Relaxed surfaces of Co2O3 (I41/amd)

Miller indices refer to the conventional cell with roughly a = 5.7 Å, c = 24.0 Å. A slab's termination, or an adsorbate's site, needn't be the most stable one. Unless it was free, the lattice is the bulk crystal's, which may come from another functional.

A (001) slab with NH3 added as an adsorbate (32 Co, 3 H, 1 N and 48 O atoms, net moment 14 μB), relaxed in r2SCAN+U with the first 26 atoms held:
84
Lattice="5.709 5.7091 0 -5.7092 5.7091 0 0 0 24.2923" pbc="T T F"
O -0.006 3.038 5.63
O -0.006 8.746 5.628
O -0.007 5.475 5.675
O -0.008 11.182 5.675
Co -1.411 4.253 5.84
Co 1.396 4.254 5.84
Co -1.412 9.96 5.838
Co 1.395 9.962 5.84
O -2.863 3.027 6.02
O 2.844 3.025 6.02
O -2.861 5.483 6.031
O 2.85 5.483 6.03
Co -0.006 1.41 6.65
Co -0.008 7.12 6.653
Co -2.863 2.865 7.91
Co 2.849 2.866 7.909
O -4.11 4.286 7.922
O -1.611 4.284 7.92
O 1.602 4.292 7.924
O 4.1 4.279 7.917
Co -2.862 5.702 7.898
Co 2.845 5.703 7.898
O -4.149 7.141 7.92
O -1.576 7.136 7.923
O 1.555 7.144 7.926
O 4.13 7.135 7.916
Co -0.007 4.29 8.993
Co -0.008 9.995 8.993
O -2.865 5.914 9.713
O 2.842 5.912 9.712
O -2.859 8.366 9.707
O 2.848 8.362 9.708
Co 1.423 1.432 9.866
Co -1.439 7.139 9.87
Co 1.42 7.138 9.867
Co 4.273 7.135 9.864
O -0.002 0.171 10.02
O -0.01 2.687 10.013
O -0.011 5.881 10.025
O -0.008 8.396 10.019
O -1.264 1.425 11.758
O 1.254 1.435 11.765
O -1.271 7.139 11.771
O 1.247 7.138 11.763
Co 0 0.001 11.916
Co -0.017 2.862 11.911
Co -0.013 5.711 11.92
Co -0.006 8.573 11.915
O -1.248 4.304 12.083
O 1.21 4.276 12.06
O -1.226 10.006 12.056
O 1.23 9.997 12.085
Co -2.869 7.103 12.81
Co 2.844 7.126 12.777
O -2.879 3.037 13.838
O -0.028 2.988 13.845
O 2.824 3.052 13.815
Co -1.443 4.271 13.89
Co 1.422 4.274 13.873
Co 4.254 4.288 13.854
O 2.856 5.519 13.851
O -0.001 5.552 13.869
O -0.023 8.708 13.851
Co 1.414 9.981 13.909
O -0.009 11.271 13.864
O -2.855 5.555 14.003
Co -0.009 1.425 15.124
Co 0.004 7.135 15.118
O 1.62 4.287 15.743
O -4.088 4.227 15.759
O -1.612 4.213 15.758
O 4.097 4.268 15.754
Co -2.85 5.668 15.932
Co 2.871 5.707 15.933
Co -2.853 8.513 15.873
Co 2.867 8.486 15.901
O -4.064 7.135 16.038
O -1.638 7.141 16.056
O 1.639 7.099 16.116
O 4.091 7.109 16.166
N -2.849 5.545 17.864
H -3.643 4.998 18.179
H -1.984 5.119 18.18
H -2.92 6.483 18.238

A (001) slab with NH3 added as an adsorbate (32 Co, 3 H, 1 N and 48 O atoms, net moment 16 μB), relaxed in r2SCAN+U with the first 26 atoms held:
84
Lattice="5.709 5.7091 0 -5.7092 5.7091 0 0 0 24.2923" pbc="T T F"
O -0.006 3.038 5.63
O -0.006 8.746 5.628
O -0.007 5.475 5.675
O -0.008 11.182 5.675
Co -1.411 4.253 5.84
Co 1.396 4.254 5.84
Co -1.412 9.96 5.838
Co 1.395 9.962 5.84
O -2.863 3.027 6.02
O 2.844 3.025 6.02
O -2.861 5.483 6.031
O 2.85 5.483 6.03
Co -0.006 1.41 6.65
Co -0.008 7.12 6.653
Co -2.863 2.865 7.91
Co 2.849 2.866 7.909
O -4.11 4.286 7.922
O -1.611 4.284 7.92
O 1.602 4.292 7.924
O 4.1 4.279 7.917
Co -2.862 5.702 7.898
Co 2.845 5.703 7.898
O -4.149 7.141 7.92
O -1.576 7.136 7.923
O 1.555 7.144 7.926
O 4.13 7.135 7.916
Co -0.009 4.289 8.996
Co -0.008 9.995 8.989
O -2.863 5.912 9.71
O 2.842 5.914 9.714
O -2.859 8.363 9.709
O 2.85 8.364 9.706
Co 1.424 1.429 9.865
Co -1.438 7.135 9.869
Co 1.422 7.141 9.867
Co 4.273 7.139 9.865
O -0.005 0.169 10.022
O -0.005 2.685 10.011
O -0.006 5.882 10.019
O -0.01 8.398 10.021
O -1.262 1.432 11.764
O 1.258 1.422 11.764
O -1.265 7.133 11.771
O 1.252 7.148 11.762
Co -0.003 0.006 11.913
Co -0.01 2.874 11.913
Co -0.006 5.698 11.917
Co -0.007 8.567 11.913
O -1.242 4.295 12.053
O 1.223 4.281 12.068
O -1.227 10.005 12.067
O 1.232 9.991 12.085
Co -2.862 7.101 12.797
Co 2.845 7.155 12.783
O 0.004 2.997 13.847
O 2.841 3.04 13.825
O -2.895 3.056 13.867
Co -1.422 4.283 13.902
Co 1.428 4.279 13.871
Co 4.256 4.287 13.85
O 2.86 5.531 13.858
O 0.026 5.556 13.864
O -0.021 8.709 13.855
Co 1.417 9.99 13.894
O -0.013 11.269 13.865
O -2.865 5.575 14.021
Co -0.006 1.439 15.085
Co 0.029 7.118 15.091
O -4.101 4.284 15.782
O -1.63 4.272 15.837
O 1.65 4.27 15.762
O 4.103 4.257 15.768
Co -2.855 5.665 15.929
Co 2.887 5.716 15.926
Co -2.838 8.508 15.855
Co 2.873 8.504 15.903
O -4.064 7.111 16.05
O -1.628 7.099 16.062
O 1.65 7.12 16.127
O 4.102 7.13 16.151
N -2.861 5.543 17.878
H -3.607 4.921 18.17
H -1.959 5.187 18.175
H -3.019 6.469 18.254

A (001) slab (32 Co and 48 O atoms, net moment 16 μB), relaxed in r2SCAN+U with the first 26 atoms held:
80
Lattice="5.709 5.7091 0 -5.7092 5.7091 0 0 0 24.2923" pbc="T T F"
O -0.006 3.038 5.63
O -0.006 8.746 5.628
O -0.007 5.475 5.675
O -0.008 11.182 5.675
Co -1.411 4.253 5.84
Co 1.396 4.254 5.84
Co -1.412 9.96 5.838
Co 1.395 9.962 5.84
O -2.863 3.027 6.02
O 2.844 3.025 6.02
O -2.861 5.483 6.031
O 2.85 5.483 6.03
Co -0.006 1.41 6.65
Co -0.008 7.12 6.653
Co -2.863 2.865 7.91
Co 2.849 2.866 7.909
O -4.11 4.286 7.922
O -1.611 4.284 7.92
O 1.602 4.292 7.924
O 4.1 4.279 7.917
Co -2.862 5.702 7.898
Co 2.845 5.703 7.898
O -4.149 7.141 7.92
O -1.576 7.136 7.923
O 1.555 7.144 7.926
O 4.13 7.135 7.916
Co -0.007 4.289 8.993
Co -0.008 9.994 8.993
O -2.865 5.913 9.712
O 2.842 5.913 9.713
O -2.859 8.364 9.708
O 2.848 8.364 9.708
Co 1.421 1.431 9.864
Co -1.437 7.138 9.869
Co 1.422 7.14 9.868
Co 4.272 7.137 9.865
O -0.007 0.17 10.019
O -0.009 2.688 10.016
O -0.007 5.88 10.024
O -0.009 8.397 10.022
O -1.266 1.428 11.76
O 1.248 1.432 11.76
O -1.266 7.138 11.766
O 1.249 7.141 11.766
Co -0.011 2.86 11.916
Co -0.007 5.709 11.919
Co 5.703 5.708 11.916
Co -0.011 8.569 11.919
O -1.234 4.292 12.069
O 1.216 4.275 12.075
O -1.236 10.005 12.066
O 1.215 9.987 12.078
Co -2.869 7.136 12.786
Co 2.845 7.136 12.787
O -2.876 3.04 13.855
O -0.024 2.999 13.863
O 2.828 3.042 13.852
Co -4.283 4.283 13.888
Co -1.451 4.286 13.871
Co 1.426 4.28 13.887
Co 4.258 4.292 13.869
O -2.858 5.525 13.858
O 2.857 5.524 13.858
O -0.004 5.567 13.867
O -0.022 8.715 13.87
O -0.003 11.282 13.86
Co 0.004 1.43 15.141
Co 0.005 7.139 15.144
O -4.07 4.291 15.755
O -1.606 4.281 15.773
O 1.637 4.295 15.754
O 4.105 4.278 15.773
Co -2.832 5.74 15.937
Co 2.88 5.739 15.939
Co -2.836 8.542 15.93
Co 2.876 8.54 15.933
O -4.057 7.137 16.098
O -1.617 7.144 16.149
O 1.654 7.135 16.097
O 4.095 7.142 16.155
